Relaxed structures: AuAl2 with Zn on 7 of 14 Al sites

The cell and atoms relaxed within their starting symmetry. The learned potential PET-MAD chose the sites of any additives.

The crystal (Al7Au7Zn7), relaxed in r2SCAN:
21
Lattice="7.3644 0.0361 -0.0237 -1.1905 7.2276 0.0707 -1.2592 -1.3852 7.1364" pbc="T T T"
Au 0.045 0.048 0.017
Al 6.105 2.311 0.273
Zn 3.736 6.794 0.754
Au 3.671 1.861 0.994
Zn 2.503 4.186 1.375
Al 1.26 1.464 1.813
Au -0.001 3.712 2.047
Al -1.188 5.996 2.348
Zn 4.875 3.326 2.797
Au 3.761 5.672 3.122
Zn 3.639 0.708 3.37
Zn 1.283 5.199 3.825
Au 1.145 0.225 4.084
Al 0.027 2.541 4.344
Al 6.088 -0.144 4.833
Au 4.98 2.149 5.132
Zn 3.641 4.405 5.435
Zn 2.473 1.735 5.808
Au 1.143 3.969 6.156
Al 1.231 -0.959 6.371
Al -1.271 3.587 6.934
